Relaxed point defects in CuAlSnS4 (I-4)

Each is one defect in a periodic cell, named by the atoms that it adds and removes. Nearby atoms may have rearranged, and its site needn't be the most stable one. Unless it was free, the lattice is the bulk crystal's, which may come from another functional.

One interstitial H atom (Al8Cu8HS32Sn8, charge +1), relaxed in r2SCAN:
57
Lattice="-10.6745 0 0 0 -10.6745 0 -5.3372 -5.3372 10.6818" pbc="T T T"
S -9.379 -9.303 1.148
S -1.414 -6.622 1.231
S -3.885 -9.413 1.284
S -6.76 -6.609 1.298
S -9.227 -4.074 1.28
S -3.917 -4.069 1.273
S -6.765 -1.289 1.259
S -1.455 -1.298 1.295
H -8.522 -9.916 2.02
Sn -5.299 -8.003 2.649
Sn -10.675 -2.693 2.642
Sn -5.337 -2.678 2.653
Sn -10.806 -7.916 2.786
S -9.288 -11.908 4.002
S -3.954 -11.917 4.021
S -12.091 -9.484 4.049
S -6.723 -9.425 4.003
S -9.279 -6.57 4.045
S -3.933 -6.569 4.026
S -12.054 -4.108 4.032
S -6.725 -4.105 4.024
Al -10.658 -10.701 5.343
Al -5.349 -10.691 5.311
Cu -8.007 -8.017 5.312
Cu -2.672 -8.013 5.317
Al -5.334 -5.338 5.319
Cu -8.005 -2.666 5.298
Cu -2.678 -2.677 5.303
Al -10.67 -5.316 5.352
S -11.917 -12.083 6.616
S -6.576 -12.073 6.613
S -9.434 -9.291 6.614
S -4.122 -9.28 6.602
S -11.901 -6.735 6.62
S -6.565 -6.743 6.605
S -9.421 -3.934 6.625
S -4.102 -3.944 6.615
Sn -13.343 -10.658 7.956
Sn -7.999 -10.679 7.988
Sn -8.001 -5.358 7.976
Sn -13.35 -5.345 7.972
S -11.921 -14.622 9.361
S -6.614 -14.595 9.354
S -14.713 -12.104 9.351
S -9.387 -12.108 9.366
S -11.952 -9.258 9.354
S -6.614 -9.252 9.369
S -14.719 -6.789 9.354
S -9.386 -6.778 9.358
Al -8.013 -13.369 10.644
Al -13.222 -13.262 10.563
Cu -10.677 -10.682 10.645
Cu -5.318 -10.659 10.642
Cu -5.424 -5.459 10.585
Al -13.335 -8.028 10.653
Al -8.013 -8.024 10.659
Cu -10.643 -5.361 10.665

One interstitial H atom (Al8Cu8HS32Sn8, charge -1), loosely relaxed in r2SCAN:
57
Lattice="-10.6745 0 0 0 -10.6745 0 -5.3372 -5.3372 10.6818" pbc="T T T"
S -9.254 -9.387 1.211
S -1.425 -6.634 1.235
S -3.914 -4.053 1.247
S -9.234 -4.047 1.248
S -6.764 -1.288 1.196
S -3.922 -9.418 1.252
S -6.766 -6.65 1.267
S -1.403 -1.281 1.269
Sn -10.666 -8.013 2.611
Sn -5.351 -2.655 2.601
Sn -5.396 -8.091 2.789
Sn -10.587 -2.607 2.793
S -4.003 -11.912 4.027
S -9.052 -11.666 4.033
S -6.967 -9.659 4.031
S -12.021 -9.423 4.034
S -9.312 -6.588 4.03
S -3.806 -6.432 4.049
S -12.223 -4.223 4.046
S -6.703 -4.065 4.031
H -2.677 -5.323 4.115
Cu -8.011 -13.286 5.315
Cu -2.697 -13.325 5.319
Al -5.442 -10.717 5.317
Al -10.576 -10.62 5.318
Cu -8.019 -8.05 5.317
Cu -2.663 -8.01 5.315
Al -10.728 -5.38 5.318
Al -5.298 -5.285 5.324
S -11.88 -12.048 6.538
S -4.128 -9.3 6.543
S -6.563 -6.718 6.546
S -9.449 -3.96 6.544
S -6.559 -12.107 6.714
S -9.461 -9.232 6.717
S -11.898 -6.762 6.674
S -4.121 -3.904 6.672
Sn -13.343 -10.679 7.919
Sn -8.006 -5.339 7.946
Sn -8.009 -10.671 8.017
Sn -13.347 -5.334 7.99
S -11.952 -14.579 9.342
S -6.635 -14.584 9.337
S -14.713 -12.098 9.325
S -11.965 -9.267 9.321
S -14.731 -6.775 9.339
S -9.367 -6.781 9.334
S -9.398 -12.105 9.374
S -6.613 -9.249 9.381
Al -13.321 -13.315 10.643
Cu -15.977 -10.679 10.648
Cu -10.709 -10.694 10.646
Al -13.357 -8.047 10.63
Cu -5.356 -5.352 10.616
Cu -10.649 -5.339 10.608
Al -8.039 -13.385 10.666
Al -7.969 -7.977 10.68

One interstitial H atom (Al8Cu8HS32Sn8, atomic moments summing to 0.7 μB), relaxed in r2SCAN:
57
Lattice="-10.6745 0 0 0 -10.6745 0 -5.3372 -5.3372 10.6818" pbc="T T T"
S -9.281 -9.391 0.97
S -3.898 -9.4 1.264
S -6.756 -6.629 1.269
S -1.415 -6.63 1.276
S -9.242 -4.069 1.26
S -3.913 -4.067 1.282
S -6.756 -1.302 1.256
S -1.444 -1.304 1.268
H -8.433 -9.999 1.844
Sn -5.3 -7.999 2.648
Sn -10.679 -2.694 2.643
Sn -5.332 -2.681 2.677
Sn -10.718 -8.008 2.858
S -9.322 -11.901 4.018
S -3.951 -11.887 4.024
S -6.73 -9.394 4.026
S -3.948 -6.568 4.046
S -6.746 -4.111 4.028
S -12.243 -9.571 4.126
S -9.211 -6.407 4.102
S -12.058 -4.077 4.06
Cu -2.69 -13.319 5.324
Al -10.744 -10.706 5.341
Al -5.35 -10.668 5.318
Cu -8.035 -7.959 5.318
Al -5.355 -5.339 5.329
Cu -8.02 -2.665 5.304
Cu -2.694 -8.012 5.358
Al -10.634 -5.266 5.371
S -6.581 -12.063 6.604
S -9.454 -9.297 6.579
S -11.891 -6.715 6.599
S -6.557 -6.732 6.65
S -4.109 -3.945 6.614
S -11.913 -12.113 6.682
S -4.165 -9.272 6.658
S -9.434 -3.873 6.69
Sn -13.353 -10.659 7.965
Sn -8.022 -10.672 7.97
Sn -13.337 -5.348 7.959
Sn -8.009 -5.335 7.987
S -11.865 -14.619 9.287
S -14.704 -6.831 9.3
S -6.62 -14.59 9.365
S -14.703 -12.107 9.359
S -9.381 -12.109 9.364
S -11.946 -9.263 9.358
S -6.625 -9.262 9.36
S -9.386 -6.782 9.357
Al -13.194 -13.309 10.523
Cu -5.411 -5.491 10.532
Cu -10.659 -10.683 10.648
Al -13.333 -8.029 10.646
Al -7.982 -13.325 10.677
Cu -5.345 -10.691 10.653
Al -8.014 -8.034 10.654
Cu -10.655 -5.358 10.653
